Relaxed structures from a DFT study of a Ga vacancy near the interface of pseudomorphic Al0.5Ga0.5N on GaN(0001)

They can include metastable forms and reference structures, such as a clean host or a free molecule. Learned potentials proposed many of the starting structures, and made any amorphous part.

A periodic cell (Al40Ga119N160, charge +2, net moment 1 μB), relaxed in r2SCAN:
319
Lattice="12.7344 0 0 0 11.0283 0 0 0 25.6158" pbc="T T T"
N 0.02 1.831 0.724
N 3.195 1.829 0.685
N 6.382 1.829 0.738
N 9.565 1.828 0.686
N 1.607 4.596 0.656
N 4.792 4.59 0.725
N 7.973 4.584 0.691
N 11.162 4.588 0.723
N 0.026 7.338 0.653
N 3.203 7.345 0.705
N 6.382 7.342 0.685
N 9.574 7.346 0.732
N 1.617 10.097 0.71
N 4.783 10.096 0.673
N 7.978 10.103 0.738
N 11.161 10.099 0.682
Ga 4.782 0.905 1.349
Ga 11.154 0.908 1.347
Ga 0.025 3.675 1.348
Ga 3.189 3.669 1.339
Ga 9.563 3.665 1.348
Ga 1.605 6.423 1.339
Ga 7.973 6.421 1.349
Ga 11.173 6.429 1.349
Ga 0.015 9.173 1.334
Ga 6.375 9.179 1.347
Ga 1.612 0.91 1.355
Ga 7.981 0.916 1.367
Ga 6.387 3.672 1.363
Ga 4.796 6.429 1.357
Ga 3.204 9.181 1.357
Ga 9.575 9.185 1.363
N 1.602 0.911 3.304
N 4.78 0.91 3.301
N 7.968 0.915 3.313
N 11.15 0.913 3.3
N 0.013 3.672 3.299
N 3.188 3.67 3.295
N 6.375 3.672 3.31
N 9.559 3.67 3.3
N 1.601 6.428 3.292
N 4.784 6.43 3.305
N 7.965 6.428 3.302
N 11.158 6.43 3.3
N 0.01 9.182 3.29
N 3.194 9.184 3.304
N 6.371 9.184 3.3
N 9.562 9.187 3.31
Ga 0.009 1.833 3.935
Ga 3.191 1.833 3.94
Ga 6.372 1.832 3.941
Ga 9.56 1.834 3.942
Ga 1.601 4.592 3.939
Ga 4.78 4.59 3.938
Ga 7.968 4.59 3.941
Ga 11.152 4.59 3.933
Ga 0.011 7.348 3.94
Ga 3.19 7.346 3.941
Ga 6.375 7.348 3.943
Ga 9.56 7.346 3.936
Ga 1.599 10.101 3.938
Ga 4.782 10.104 3.946
Ga 7.965 10.103 3.941
Ga 11.155 10.104 3.939
N 0.002 1.835 5.893
N 3.184 1.835 5.898
N 6.364 1.835 5.899
N 9.551 1.836 5.896
N 1.593 4.595 5.895
N 4.774 4.595 5.895
N 7.959 4.593 5.896
N 11.143 4.592 5.89
N 9.551 7.349 5.892
N 0.003 7.35 5.897
N 3.183 7.351 5.898
N 6.366 7.351 5.9
N 1.593 10.105 5.896
N 4.774 10.106 5.902
N 7.957 10.105 5.898
N 11.145 10.105 5.896
Ga 1.591 0.915 6.529
Ga 4.775 0.915 6.534
Ga 7.958 0.917 6.528
Ga 11.142 0.917 6.524
Ga -0.001 3.674 6.523
Ga 3.183 3.674 6.525
Ga 6.366 3.674 6.527
Ga 9.55 3.675 6.526
Ga 1.593 6.431 6.531
Ga 4.773 6.431 6.532
Ga 7.959 6.43 6.526
Ga 11.141 6.43 6.523
Ga 0.002 9.189 6.53
Ga 3.183 9.188 6.534
Ga 6.365 9.189 6.534
Ga 9.55 9.187 6.524
N 1.585 0.915 8.496
N 4.768 0.915 8.498
N 7.95 0.92 8.489
N 11.133 0.921 8.482
N 3.177 3.676 8.484
N 6.358 3.677 8.489
N 9.54 3.678 8.484
N 12.726 3.677 8.484
N 1.587 6.435 8.493
N 4.763 6.435 8.497
N 7.949 6.433 8.485
N 11.132 6.433 8.484
N 3.176 9.19 8.502
N 6.355 9.192 8.497
N 9.54 9.19 8.486
N 12.73 9.193 8.492
Ga 3.177 1.842 9.113
Ga 6.36 1.841 9.117
Ga 9.542 1.841 9.111
Ga 12.721 1.839 9.109
Ga 1.585 4.592 9.11
Ga 4.766 4.593 9.115
Ga 7.95 4.597 9.116
Ga 11.131 4.595 9.111
Ga 3.174 7.355 9.129
Ga 6.361 7.352 9.114
Ga 9.538 7.351 9.114
Ga 12.723 7.351 9.107
Ga 1.585 10.108 9.127
Ga 4.765 10.108 9.131
Ga 7.95 10.111 9.115
Ga 11.131 10.112 9.106
N 3.173 1.849 11.077
N 6.351 1.846 11.084
N 9.536 1.844 11.073
N 12.713 1.84 11.073
N 1.579 4.593 11.071
N 4.758 4.597 11.08
N 7.942 4.601 11.08
N 11.121 4.595 11.074
N 3.165 7.361 11.114
N 6.354 7.355 11.077
N 9.527 7.353 11.079
N 12.714 7.353 11.068
N 1.581 10.107 11.114
N 4.755 10.109 11.117
N 7.939 10.114 11.081
N 11.124 10.116 11.067
Ga 1.575 0.941 11.684
Ga 4.761 0.937 11.706
Ga 7.945 0.927 11.7
Ga 11.121 0.923 11.704
Ga 3.169 3.685 11.716
Ga 6.351 3.686 11.709
Ga 9.53 3.679 11.71
Ga 12.714 3.681 11.693
Ga 1.559 6.425 11.695
Ga 4.771 6.43 11.696
Ga 7.939 6.434 11.719
Ga 11.119 6.433 11.694
Ga 3.168 9.192 11.735
Ga 6.362 9.184 11.71
Ga 9.534 9.193 11.693
Ga 12.7 9.185 11.69
N 1.6 0.969 13.648
N 4.732 0.925 13.683
N 7.967 0.947 13.663
N 11.087 0.907 13.678
N 0.002 3.7 13.651
N 3.14 3.673 13.695
N 6.371 3.711 13.678
N 9.493 3.666 13.684
N 1.518 6.402 13.665
N 4.794 6.447 13.659
N 7.895 6.424 13.698
N 11.142 6.455 13.651
N 6.331 9.168 13.691
N 9.556 9.211 13.653
N 12.659 9.172 13.664
N 3.19 9.211 13.826
Ga 3.148 7.252 14.23
Al 11.103 10.117 14.247
Ga 1.484 10.164 14.199
Al 4.823 10.154 14.218
Al 9.53 1.85 14.256
Al 3.167 1.856 14.258
Ga 6.359 1.863 14.277
Ga 12.698 1.858 14.264
Al 1.56 4.586 14.262
Ga 4.758 4.609 14.308
Al 7.939 4.605 14.268
Ga 11.116 4.603 14.268
Al 12.698 7.348 14.251
Al 6.338 7.35 14.287
Ga 9.525 7.356 14.267
Ga 7.953 10.122 14.265
N 1.534 4.569 16.146
N 12.662 7.341 16.138
Al 3.145 9.191 16.124
N 11.081 10.096 16.147
N 3.135 1.824 16.163
N 9.497 1.829 16.156
N 0.007 1.853 16.227
N 6.369 1.882 16.249
N 7.897 4.586 16.169
N 11.148 4.617 16.23
N 6.269 7.337 16.211
N 3.155 7.361 16.224
N 9.541 7.374 16.23
N 1.571 10.144 16.209
N 4.747 10.111 16.153
N 7.966 10.142 16.233
N 4.767 4.676 16.304
Al 1.574 0.932 16.77
Ga 4.748 0.935 16.788
Al 7.944 0.941 16.79
Ga 11.11 0.918 16.788
Ga 3.14 3.689 16.807
Al 6.338 3.714 16.814
Ga 9.521 3.682 16.8
Al 12.715 3.682 16.789
Ga 7.921 6.433 16.805
Al 11.115 6.439 16.792
Ga 6.359 9.192 16.789
Al 9.531 9.194 16.78
Ga 12.685 9.172 16.761
Ga 1.524 6.42 16.87
Al 4.684 6.506 16.885
N 1.625 0.915 18.676
N 7.977 0.959 18.691
N -0.001 3.65 18.682
N 6.352 3.746 18.712
N 1.391 6.311 18.727
N 11.115 6.457 18.685
N 9.567 9.201 18.679
N 12.657 9.157 18.729
N 4.732 0.879 18.757
N 11.087 0.883 18.755
N 3.131 3.634 18.767
N 9.493 3.663 18.761
N 7.883 6.418 18.767
N 6.378 9.179 18.755
N 4.67 6.602 18.928
Al 3.172 1.826 19.343
Al 9.539 1.85 19.332
Ga 6.386 1.893 19.34
Ga 12.688 1.856 19.334
Al 1.55 4.593 19.299
Al 7.941 4.603 19.345
Ga 11.138 4.604 19.319
Ga 9.536 7.348 19.337
Al 12.722 7.299 19.299
Ga 8.018 10.143 19.339
Al 11.085 10.098 19.324
Ga 4.707 4.602 19.394
Al 6.401 7.39 19.393
Ga 1.286 10.243 19.412
Al 5.052 10.223 19.44
N 3.772 7.569 19.61
N 3.458 7.359 21.008
N 3.165 1.8 21.223
N 9.531 1.809 21.221
N 1.576 4.537 21.201
N 7.941 4.567 21.232
N 12.722 7.326 21.199
N 4.79 10.102 21.232
N 11.128 10.076 21.212
N 0.049 1.828 21.286
N 6.416 1.846 21.292
N 4.831 4.576 21.323
N 11.191 4.601 21.282
N 6.409 7.333 21.257
N 9.611 7.366 21.294
N 1.658 10.096 21.254
N 8.017 10.127 21.293
Ga 1.607 6.392 21.729
Al 3.248 9.182 21.8
Al 1.619 0.926 21.882
Ga 4.784 0.942 21.901
Al 7.988 0.919 21.88
Ga 11.143 0.902 21.875
Al 0.015 3.664 21.86
Ga 3.182 3.656 21.88
Al 6.405 3.661 21.888
Ga 9.563 3.662 21.871
Al 4.897 6.382 21.869
Ga 8.011 6.41 21.895
Al 11.171 6.418 21.86
Ga 12.719 9.144 21.879
Ga 6.421 9.168 21.915
Al 9.58 9.181 21.878
N 0.058 3.685 23.747
N 1.612 6.416 23.718
N 4.839 6.446 23.74
N 11.208 6.443 23.748
N 3.247 9.18 23.686
N 1.65 0.919 23.755
N 4.759 0.888 23.831
N 8.013 0.932 23.764
N 11.127 0.889 23.821
N 3.17 3.639 23.822
N 9.538 3.646 23.823
N 6.427 3.684 23.771
N 7.955 6.402 23.838
N 6.36 9.164 23.839
N 9.609 9.203 23.763
N 12.724 9.163 23.81
Ga 0.023 1.832 24.399
Al 3.196 1.825 24.416
Ga 6.396 1.831 24.416
Al 9.568 1.829 24.411
Al 1.613 4.591 24.374
Ga 4.801 4.582 24.4
Al 7.981 4.581 24.418
Ga 11.17 4.588 24.395
Al 0.035 7.334 24.372
Ga 3.215 7.338 24.38
Al 6.394 7.338 24.415
Ga 9.589 7.346 24.407
Ga 1.626 10.091 24.384
Al 4.789 10.091 24.399
Ga 7.995 10.11 24.416
Al 11.16 10.1 24.41

A periodic cell (Al40Ga119N160, charge +2, net moment 1 μB), relaxed in r2SCAN:
319
Lattice="12.7344 0 0 0 11.0283 0 0 0 25.6158" pbc="T T T"
N 0.006 1.834 0.731
N 3.188 1.829 0.686
N 6.373 1.831 0.735
N 9.554 1.831 0.69
N 1.596 4.588 0.682
N 4.782 4.588 0.73
N 7.963 4.586 0.69
N 11.149 4.591 0.731
N 0.005 7.346 0.681
N 3.192 7.347 0.72
N 6.373 7.341 0.693
N 9.559 7.347 0.735
N 1.599 10.105 0.733
N 4.781 10.103 0.686
N 7.97 10.105 0.743
N 11.148 10.102 0.688
Ga 4.774 0.909 1.346
Ga 11.144 0.91 1.343
Ga 3.183 3.667 1.34
Ga 9.553 3.668 1.345
Ga 1.595 6.425 1.335
Ga 7.962 6.422 1.346
Ga 0.002 9.18 1.341
Ga 3.196 9.185 1.349
Ga 6.369 9.179 1.343
Ga 1.602 0.917 1.354
Ga 7.971 0.917 1.36
Ga 0.011 3.675 1.352
Ga 6.378 3.673 1.355
Ga 4.785 6.429 1.351
Ga 11.157 6.431 1.353
Ga 9.567 9.186 1.359
N 1.594 0.918 3.307
N 4.774 0.915 3.301
N 7.962 0.918 3.31
N 11.142 0.915 3.3
N 0.003 3.675 3.305
N 3.182 3.672 3.297
N 6.37 3.674 3.307
N 9.55 3.672 3.301
N 1.592 6.429 3.294
N 4.778 6.431 3.305
N 7.959 6.428 3.302
N 11.146 6.431 3.306
N 0 9.186 3.299
N 3.187 9.188 3.303
N 6.367 9.186 3.3
N 9.555 9.188 3.31
Ga 3.183 1.836 3.941
Ga 6.365 1.835 3.939
Ga 9.551 1.836 3.942
Ga 12.732 1.836 3.936
Ga 1.592 4.594 3.938
Ga 4.773 4.592 3.936
Ga 7.959 4.592 3.942
Ga 11.141 4.592 3.937
Ga 0.001 7.35 3.938
Ga 3.182 7.349 3.934
Ga 6.367 7.349 3.94
Ga 9.55 7.348 3.938
Ga 1.591 10.105 3.935
Ga 4.775 10.106 3.94
Ga 7.957 10.105 3.938
Ga 11.144 10.107 3.941
N 3.183 1.838 5.893
N 6.365 1.838 5.892
N 9.55 1.838 5.894
N 12.732 1.838 5.89
N 1.591 4.595 5.891
N 4.774 4.594 5.89
N 7.958 4.594 5.894
N 11.141 4.595 5.891
N -0.001 7.351 5.891
N 3.182 7.351 5.888
N 6.367 7.351 5.893
N 9.55 7.351 5.892
N 1.591 10.108 5.889
N 4.775 10.109 5.893
N 7.958 10.108 5.892
N 11.142 10.109 5.893
Ga 1.591 0.919 6.528
Ga 4.776 0.919 6.53
Ga 7.959 0.919 6.53
Ga 11.143 0.919 6.53
Ga 0.001 3.676 6.529
Ga 3.185 3.677 6.53
Ga 6.367 3.676 6.531
Ga 9.552 3.676 6.532
Ga 1.593 6.433 6.528
Ga 4.776 6.432 6.529
Ga 7.96 6.432 6.531
Ga 11.144 6.432 6.531
Ga 0.001 9.189 6.529
Ga 3.184 9.189 6.528
Ga 6.369 9.189 6.531
Ga 9.552 9.189 6.53
N 1.584 0.922 8.48
N 4.77 0.922 8.481
N 7.953 0.922 8.482
N 11.135 0.922 8.48
N 3.179 3.681 8.48
N 6.361 3.679 8.484
N 9.545 3.679 8.482
N 12.728 3.681 8.482
N 1.587 6.437 8.478
N 4.77 6.435 8.481
N 7.955 6.434 8.481
N 11.137 6.436 8.483
N 3.179 9.192 8.481
N 6.363 9.191 8.482
N 9.546 9.191 8.482
N 12.729 9.192 8.479
Ga 3.176 1.843 9.113
Ga 6.36 1.841 9.121
Ga 9.543 1.842 9.121
Ga 12.724 1.842 9.118
Ga 1.585 4.601 9.118
Ga 4.768 4.598 9.124
Ga 7.952 4.598 9.123
Ga 11.133 4.598 9.122
Ga 3.176 7.353 9.119
Ga 6.361 7.352 9.117
Ga 9.543 7.354 9.122
Ga 12.729 7.355 9.119
Ga 1.583 10.112 9.116
Ga 4.77 10.112 9.116
Ga 7.953 10.113 9.119
Ga 11.136 10.113 9.116
N 3.175 1.848 11.063
N 6.357 1.844 11.075
N 9.54 1.844 11.072
N 12.718 1.846 11.07
N 1.585 4.606 11.069
N 4.767 4.601 11.079
N 7.951 4.599 11.074
N 11.129 4.599 11.075
N 3.174 7.354 11.071
N 6.362 7.351 11.067
N 9.54 7.355 11.076
N 12.73 7.357 11.07
N 1.58 10.114 11.068
N 4.772 10.114 11.068
N 7.954 10.116 11.071
N 11.136 10.116 11.066
Ga 1.58 0.928 11.69
Ga 4.763 0.927 11.701
Ga 7.949 0.925 11.708
Ga 11.13 0.923 11.712
Ga 3.173 3.684 11.71
Ga 6.359 3.681 11.711
Ga 9.54 3.68 11.718
Ga 12.727 3.686 11.701
Ga 1.586 6.44 11.72
Ga 4.767 6.441 11.71
Ga 7.95 6.434 11.718
Ga 11.137 6.439 11.704
Ga 3.174 9.194 11.692
Ga 6.367 9.187 11.698
Ga 9.547 9.196 11.703
Ga 12.723 9.194 11.707
N 1.601 0.952 13.636
N 3.202 9.218 13.643
N 4.728 0.912 13.665
N 7.97 0.944 13.666
N 11.093 0.908 13.676
N 0.02 3.711 13.651
N 3.141 3.671 13.672
N 6.384 3.697 13.67
N 9.508 3.664 13.684
N 1.561 6.431 13.689
N 7.92 6.415 13.683
N 4.791 6.464 13.667
N 11.167 6.46 13.655
N 6.346 9.166 13.654
N 9.576 9.214 13.655
N 12.691 9.181 13.669
Al 3.158 1.85 14.236
Ga 1.576 10.127 14.245
Al 4.786 10.106 14.195
Ga 6.344 1.841 14.275
Al 9.536 1.846 14.26
Ga 12.715 1.855 14.257
Al 1.583 4.607 14.257
Ga 4.76 4.608 14.278
Al 7.948 4.598 14.267
Ga 11.132 4.607 14.271
Ga 3.179 7.377 14.292
Al 6.361 7.354 14.261
Ga 9.544 7.357 14.271
Al 12.727 7.364 14.255
Ga 7.955 10.11 14.267
Al 11.135 10.117 14.255
N 3.112 1.826 16.128
N 12.699 7.349 16.15
N 4.789 10.075 16.061
N 9.492 1.825 16.159
N 12.727 1.882 16.21
N 1.555 4.59 16.153
N 4.783 4.625 16.238
N 7.907 4.572 16.167
N 11.156 4.627 16.233
N 6.33 7.334 16.157
N 9.575 7.374 16.231
N 7.991 10.127 16.234
N 11.11 10.098 16.155
N 1.604 10.159 16.2
N 6.348 1.841 16.271
N 3.208 7.438 16.289
Ga 4.703 0.862 16.71
Al 3.215 9.301 16.728
Al 7.944 0.916 16.779
Ga 11.118 0.923 16.785
Al 1.545 0.951 16.777
Ga 3.163 3.671 16.788
Al 6.344 3.683 16.789
Ga 9.534 3.679 16.798
Al 12.725 3.7 16.788
Ga 7.945 6.432 16.798
Al 11.147 6.449 16.792
Ga 1.595 6.454 16.791
Al 4.763 6.457 16.841
Ga 0 9.197 16.781
Ga 6.368 9.178 16.78
Al 9.562 9.194 16.789
N 3.371 9.967 18.536
N 4.227 0.441 18.596
N 8.007 0.912 18.69
N 1.475 1.013 18.674
N 0.006 3.71 18.688
N 6.4 3.684 18.697
N 1.375 6.29 18.701
N 4.944 6.369 18.686
N 11.181 6.472 18.691
N 9.618 9.209 18.69
N 11.084 0.892 18.751
N 3.159 3.6 18.758
N 9.517 3.653 18.767
N 7.966 6.41 18.762
N 6.412 9.126 18.761
N 0.017 9.188 18.755
Al 3.04 1.79 19.322
Al 9.578 1.837 19.334
Ga 12.66 1.88 19.343
Al 1.591 4.535 19.341
Al 7.978 4.617 19.333
Ga 11.147 4.624 19.333
Ga 9.573 7.361 19.338
Ga 8.018 10.081 19.35
Al 11.161 10.11 19.328
Ga 1.573 10.225 19.334
Ga 6.656 1.982 19.433
Ga 4.747 4.605 19.351
Al 6.393 7.306 19.352
Al 12.719 7.38 19.35
Al 4.937 9.961 19.467
N 3.147 1.794 21.208
N 9.511 1.808 21.225
N 1.562 4.549 21.226
N 7.925 4.559 21.225
N 6.363 7.317 21.243
N 12.703 7.333 21.231
N 11.125 10.084 21.222
N 6.403 1.835 21.299
N 0.017 1.857 21.305
N 4.81 4.585 21.306
N 11.174 4.612 21.297
N 9.595 7.364 21.3
N 1.639 10.134 21.283
N 4.789 10.055 21.289
N 8.012 10.113 21.307
N 3.225 7.359 21.468
Ga 1.581 6.407 21.84
Al 1.585 0.923 21.877
Ga 4.752 0.898 21.871
Al 7.99 0.89 21.897
Ga 11.135 0.904 21.878
Al -0.001 3.675 21.875
Ga 3.178 3.655 21.871
Al 6.372 3.688 21.89
Ga 9.55 3.665 21.872
Al 4.809 6.412 21.853
Ga 7.974 6.415 21.88
Al 11.155 6.431 21.874
Ga 6.41 9.145 21.922
Ga 0.007 9.182 21.869
Al 3.19 9.202 21.876
Al 9.582 9.181 21.877
N 1.63 0.935 23.764
N 4.748 0.893 23.819
N 8 0.929 23.775
N 11.11 0.891 23.832
N 3.154 3.642 23.825
N 9.523 3.647 23.828
N 0.038 3.691 23.766
N 6.412 3.683 23.77
N 1.561 6.401 23.818
N 4.83 6.439 23.763
N 7.939 6.401 23.834
N 11.186 6.448 23.766
N 3.225 9.213 23.769
N 9.599 9.203 23.769
N 12.711 9.167 23.825
N 6.353 9.157 23.857
Ga 0.007 1.837 24.397
Al 3.184 1.828 24.406
Ga 6.377 1.831 24.405
Al 9.556 1.831 24.411
Al 1.593 4.585 24.399
Ga 4.783 4.587 24.396
Al 7.967 4.583 24.41
Ga 11.153 4.593 24.397
Al 0.006 7.344 24.397
Ga 3.197 7.342 24.376
Al 6.377 7.332 24.415
Ga 9.567 7.346 24.401
Ga 1.6 10.108 24.401
Al 4.784 10.099 24.407
Ga 7.983 10.101 24.415
Al 11.15 10.1 24.407

A periodic cell (Al40Ga119N160, charge +3), relaxed in r2SCAN:
319
Lattice="12.7344 0 0 0 11.0283 0 0 0 25.6158" pbc="T T T"
N 0.012 1.824 0.728
N 3.188 1.823 0.686
N 6.374 1.824 0.737
N 9.557 1.824 0.687
N 1.597 4.584 0.681
N 4.783 4.587 0.724
N 7.965 4.581 0.691
N 11.154 4.583 0.729
N 0.009 7.337 0.679
N 3.191 7.339 0.694
N 6.369 7.337 0.679
N 9.562 7.342 0.736
N 1.61 10.09 0.708
N 4.773 10.089 0.664
N 7.968 10.098 0.736
N 11.152 10.095 0.685
Ga 1.606 0.905 1.363
Ga 4.775 0.898 1.353
Ga 7.973 0.912 1.373
Ga 11.144 0.904 1.357
Ga 0.011 3.665 1.367
Ga 3.186 3.66 1.356
Ga 6.38 3.668 1.369
Ga 9.553 3.66 1.357
Ga 1.596 6.418 1.352
Ga 4.786 6.425 1.362
Ga 7.96 6.417 1.356
Ga 11.155 6.421 1.369
Ga 0.005 9.176 1.351
Ga 3.197 9.176 1.362
Ga 6.365 9.175 1.35
Ga 9.565 9.182 1.372
N 1.597 0.907 3.306
N 4.775 0.905 3.301
N 7.962 0.912 3.314
N 11.144 0.91 3.304
N 0.006 3.668 3.309
N 3.184 3.666 3.302
N 6.369 3.669 3.311
N 9.552 3.667 3.304
N 1.595 6.425 3.297
N 4.776 6.428 3.305
N 7.957 6.425 3.303
N 11.149 6.426 3.311
N 0.004 9.181 3.299
N 3.188 9.179 3.303
N 6.365 9.181 3.299
N 9.555 9.184 3.313
Ga 0.003 1.828 3.945
Ga 3.187 1.828 3.948
Ga 6.366 1.829 3.946
Ga 9.554 1.831 3.95
Ga 1.595 4.588 3.948
Ga 4.776 4.588 3.946
Ga 7.961 4.588 3.948
Ga 11.144 4.586 3.945
Ga 0.005 7.345 3.949
Ga 3.185 7.344 3.949
Ga 6.368 7.346 3.949
Ga 9.552 7.344 3.945
Ga 1.595 10.099 3.947
Ga 7.958 10.101 3.946
Ga 11.147 10.102 3.949
Ga 4.777 10.1 3.951
N 0 1.833 5.898
N 3.182 1.833 5.902
N 6.361 1.833 5.9
N 9.548 1.834 5.9
N 1.59 4.594 5.899
N 4.772 4.594 5.899
N 7.955 4.591 5.899
N 11.14 4.59 5.897
N 0 7.349 5.901
N 6.362 7.35 5.902
N 9.547 7.348 5.897
N 3.181 7.35 5.902
N 1.592 10.104 5.901
N 4.771 10.104 5.903
N 7.953 10.104 5.9
N 11.142 10.104 5.901
Ga 1.589 0.913 6.536
Ga 4.772 0.914 6.538
Ga 7.955 0.916 6.531
Ga 11.139 0.916 6.529
Ga 3.181 3.673 6.53
Ga 6.363 3.673 6.531
Ga 9.547 3.673 6.531
Ga 12.731 3.673 6.529
Ga 1.591 6.43 6.536
Ga 4.77 6.431 6.537
Ga 7.955 6.429 6.531
Ga 11.138 6.429 6.529
Ga -0.001 9.188 6.535
Ga 3.18 9.187 6.54
Ga 6.362 9.188 6.537
Ga 9.546 9.186 6.529
N 1.585 0.916 8.5
N 4.768 0.915 8.501
N 7.95 0.921 8.491
N 11.133 0.921 8.485
N 3.177 3.676 8.486
N 6.359 3.678 8.491
N 9.541 3.678 8.488
N 12.726 3.677 8.487
N 1.588 6.435 8.497
N 4.763 6.436 8.501
N 7.949 6.434 8.488
N 11.132 6.434 8.487
N 3.176 9.191 8.507
N 6.355 9.193 8.499
N 9.54 9.19 8.489
N 12.73 9.194 8.496
Ga 3.178 1.843 9.114
Ga 6.361 1.841 9.118
Ga 9.543 1.842 9.113
Ga 12.722 1.84 9.111
Ga 1.585 4.593 9.111
Ga 4.766 4.594 9.116
Ga 7.951 4.597 9.117
Ga 11.132 4.595 9.113
Ga 3.174 7.355 9.131
Ga 6.362 7.353 9.115
Ga 9.539 7.352 9.115
Ga 12.723 7.352 9.109
Ga 1.585 10.108 9.13
Ga 4.766 10.109 9.132
Ga 7.95 10.112 9.116
Ga 11.132 10.113 9.108
N 6.355 1.848 11.085
N 9.539 1.846 11.075
N 12.716 1.843 11.076
N 3.176 1.852 11.079
N 1.582 4.595 11.073
N 4.761 4.599 11.082
N 7.946 4.603 11.081
N 11.125 4.598 11.076
N 3.168 7.363 11.118
N 6.359 7.357 11.079
N 9.531 7.355 11.081
N 12.717 7.355 11.069
N 1.584 10.11 11.118
N 4.758 10.112 11.12
N 7.943 10.117 11.082
N 11.127 10.118 11.069
Ga 1.579 0.944 11.684
Ga 4.764 0.94 11.703
Ga 7.95 0.929 11.697
Ga 11.125 0.925 11.702
Ga 3.172 3.688 11.713
Ga 6.356 3.688 11.704
Ga 9.535 3.681 11.707
Ga 12.718 3.683 11.692
Ga 1.561 6.427 11.693
Ga 4.776 6.432 11.693
Ga 7.944 6.436 11.714
Ga 11.123 6.435 11.693
Ga 3.172 9.195 11.731
Ga 6.367 9.187 11.706
Ga 9.538 9.195 11.691
Ga 12.703 9.187 11.689
N 4.738 0.932 13.684
N 11.094 0.91 13.679
N 1.605 0.974 13.651
N 7.975 0.951 13.663
N 0.008 3.704 13.653
N 3.145 3.678 13.696
N 6.379 3.715 13.676
N 9.501 3.669 13.684
N 1.523 6.406 13.665
N 7.904 6.427 13.697
N 4.802 6.451 13.659
N 11.15 6.457 13.652
N 6.338 9.173 13.69
N 9.563 9.214 13.654
N 12.664 9.174 13.667
N 3.196 9.217 13.84
Ga 3.154 7.254 14.218
Al 12.705 7.351 14.248
Al 11.11 10.121 14.243
Ga 1.486 10.17 14.194
Al 4.832 10.162 14.211
Al 3.173 1.862 14.253
Ga 6.367 1.867 14.267
Al 9.538 1.853 14.25
Ga 12.703 1.862 14.26
Al 1.565 4.592 14.259
Ga 4.765 4.61 14.294
Al 7.948 4.608 14.259
Ga 11.123 4.606 14.263
Al 6.349 7.356 14.273
Ga 9.534 7.36 14.259
Ga 7.961 10.126 14.258
N 12.674 7.344 16.14
Al 3.153 9.198 16.097
N 11.089 10.1 16.146
N 3.141 1.834 16.162
N 9.506 1.833 16.154
N 0.015 1.86 16.229
N 6.38 1.888 16.244
N 1.542 4.578 16.15
N 7.909 4.59 16.164
N 11.156 4.62 16.231
N 6.287 7.345 16.203
N 3.166 7.366 16.216
N 9.554 7.379 16.228
N 1.577 10.149 16.212
N 4.756 10.121 16.152
N 7.975 10.146 16.231
N 4.777 4.677 16.299
Al 1.582 0.938 16.76
Ga 4.758 0.947 16.77
Al 7.954 0.946 16.779
Ga 11.118 0.922 16.779
Ga 3.147 3.697 16.797
Al 6.351 3.718 16.797
Ga 9.532 3.684 16.79
Al 12.722 3.688 16.783
Ga 7.937 6.435 16.785
Al 11.125 6.441 16.784
Al 4.703 6.508 16.836
Ga 6.366 9.201 16.772
Al 9.54 9.198 16.77
Ga 12.694 9.177 16.753
Ga 1.539 6.431 16.862
N 1.633 0.928 18.672
N 4.747 0.919 18.746
N 7.986 0.962 18.685
N 0.012 3.664 18.685
N 6.372 3.753 18.702
N 1.428 6.337 18.732
N 11.132 6.458 18.684
N 9.575 9.203 18.673
N 12.661 9.157 18.731
N 11.096 0.886 18.752
N 3.139 3.654 18.77
N 9.504 3.664 18.759
N 7.905 6.418 18.753
N 6.381 9.186 18.751
N 4.691 6.599 18.89
Al 3.176 1.84 19.336
Ga 6.407 1.909 19.33
Al 9.549 1.852 19.325
Ga 12.692 1.863 19.321
Al 1.558 4.612 19.292
Al 7.957 4.605 19.336
Ga 11.143 4.606 19.313
Al 0.001 7.303 19.29
Ga 9.552 7.353 19.323
Ga 8.034 10.15 19.33
Al 11.09 10.102 19.318
Ga 4.735 4.574 19.385
Al 6.454 7.402 19.377
Ga 1.282 10.258 19.394
Al 5.104 10.29 19.428
N 3.824 7.522 19.555
N 3.684 7.447 20.826
N 3.159 1.804 21.22
N 9.53 1.807 21.216
N 1.558 4.522 21.208
N 7.939 4.566 21.227
N 6.426 7.334 21.24
N 12.682 7.326 21.204
N 1.645 10.094 21.241
N 4.795 10.118 21.21
N 11.123 10.071 21.209
N 0.042 1.813 21.278
N 6.419 1.847 21.284
N 4.829 4.559 21.314
N 11.187 4.599 21.285
N 9.595 7.371 21.284
N 8.015 10.129 21.286
Al 3.243 9.24 21.779
Al 1.614 0.927 21.88
Al 7.987 0.918 21.878
Ga 11.132 0.893 21.874
Ga 4.787 0.957 21.899
Ga 3.181 3.649 21.892
Al 12.717 3.619 21.866
Al 6.413 3.651 21.889
Ga 9.556 3.654 21.873
Ga 1.306 6.24 21.916
Al 4.953 6.343 21.858
Ga 8.015 6.403 21.897
Al 11.114 6.414 21.867
Ga 6.426 9.174 21.91
Al 9.573 9.182 21.879
Ga 12.707 9.155 21.888
N 0.048 3.675 23.75
N 4.824 6.443 23.715
N 3.24 9.166 23.656
N 1.644 0.912 23.751
N 4.752 0.883 23.825
N 8.006 0.929 23.761
N 11.119 0.883 23.819
N 3.16 3.635 23.827
N 9.529 3.642 23.822
N 6.418 3.681 23.768
N 1.571 6.395 23.785
N 7.943 6.397 23.834
N 11.192 6.44 23.751
N 6.352 9.159 23.828
N 9.6 9.199 23.761
N 12.714 9.157 23.814
Ga 0.012 1.817 24.41
Al 3.191 1.815 24.423
Ga 6.391 1.826 24.422
Al 9.559 1.825 24.416
Al 1.6 4.551 24.422
Ga 4.795 4.575 24.408
Al 7.973 4.576 24.424
Ga 11.156 4.58 24.408
Ga 3.213 7.337 24.378
Al 6.385 7.337 24.415
Ga 9.57 7.346 24.419
Al 12.725 7.345 24.421
Ga 1.617 10.086 24.388
Al 4.785 10.087 24.395
Ga 7.987 10.108 24.42
Al 11.146 10.099 24.418
